Relaxed surfaces of Pr3CuSi2 (Pnma)

Miller indices refer to the conventional cell with roughly a = 12.2 Å, b = 4.2 Å, c = 10.6 Å. A slab's termination, or an adsorbate's site, needn't be the most stable one. Unless it was free, the lattice is the bulk crystal's, which may come from another functional.

A (101) slab (8 Cu, 24 Pr and 16 Si atoms, net moment 13.7 μB), relaxed in r2SCAN:
48
Lattice="4.2698 0 0 0 16.856 0 0 0 32.2439" pbc="T T F"
Pr 1.067 5.125 7.894
Pr 3.202 1.556 8.472
Si 3.202 6.76 9.355
Pr 1.067 8.997 9.365
Cu 3.202 4.296 9.71
Si 3.202 15.578 9.69
Si 1.067 3.046 10.072
Pr 1.067 13.351 10.112
Si 3.202 10.956 10.594
Pr 1.067 0.082 11.288
Pr 1.067 5.824 11.481
Cu 1.067 10.588 11.837
Cu 3.202 14.841 11.959
Pr 3.202 2.746 12.459
Pr 3.202 8.574 12.737
Si 1.067 14.41 13.124
Pr 3.202 12.188 13.416
Si 3.202 5.528 13.741
Cu 1.067 4.278 14.132
Si 1.067 10.067 14.357
Si 1.067 1.77 14.559
Pr 3.202 16.35 14.613
Pr 1.067 6.967 15.599
Pr 3.202 3.424 16.066
Pr 1.067 13.542 16.178
Pr 3.202 9.998 16.645
Pr 1.067 0.616 17.631
Si 3.202 15.195 17.684
Si 3.202 6.899 17.887
Cu 3.202 12.687 18.112
Si 1.067 11.437 18.503
Pr 1.067 4.777 18.828
Si 3.202 2.555 19.12
Pr 1.067 8.391 19.507
Pr 1.067 14.22 19.785
Cu 1.067 2.124 20.285
Cu 3.202 6.377 20.407
Pr 3.202 11.141 20.763
Pr 3.202 0.027 20.956
Si 1.067 6.009 21.65
Pr 3.202 3.615 22.131
Si 3.202 13.919 22.172
Cu 1.067 12.669 22.534
Si 1.067 1.387 22.553
Pr 3.202 7.968 22.879
Si 1.067 10.206 22.888
Pr 1.067 15.409 23.772
Pr 3.202 11.84 24.349

A (102) slab (8 Cu, 24 Pr and 16 Si atoms, net moment 13.4 μB), relaxed in r2SCAN:
48
Lattice="4.2698 0 0 0 26.6258 0 0 0 26.2643" pbc="T T F"
Pr 3.202 25.235 7.97
Si 3.202 6.909 8.95
Pr 1.067 9.134 8.96
Pr 3.202 14.449 8.987
Pr 3.202 21.436 8.999
Si 3.202 11.444 9.334
Pr 1.067 18.182 9.443
Si 1.067 23.589 9.401
Cu 1.067 6.093 9.73
Pr 3.202 3.863 9.812
Cu 1.067 26.151 9.893
Si 3.202 0.689 10.041
Si 1.067 15.435 10.925
Cu 3.202 16.732 10.977
Cu 3.202 9.944 11.176
Pr 1.067 12.188 11.265
Si 3.202 19.212 11.391
Pr 3.202 24.546 11.427
Si 1.067 4.56 11.789
Pr 3.202 7.015 11.838
Pr 1.067 21.425 12.084
Pr 1.067 1.425 12.227
Si 1.067 9.242 12.207
Pr 1.067 17.614 13.113
Pr 3.202 14.434 13.151
Pr 3.202 3.997 14.038
Si 3.202 22.805 14.058
Pr 3.202 10.623 14.18
Pr 1.067 25.033 14.426
Si 3.202 0.862 14.476
Pr 1.067 7.502 14.837
Si 1.067 12.836 14.873
Pr 3.202 19.86 15
Cu 1.067 22.104 15.088
Cu 1.067 15.316 15.287
Si 3.202 16.613 15.339
Si 1.067 4.733 16.223
Cu 3.202 5.896 16.371
Pr 1.067 1.559 16.452
Cu 3.202 25.954 16.534
Pr 3.202 13.865 16.821
Si 3.202 8.459 16.863
Si 1.067 20.603 16.931
Pr 1.067 10.611 17.265
Pr 1.067 17.598 17.278
Pr 3.202 22.913 17.305
Si 1.067 25.139 17.314
Pr 1.067 6.813 18.294
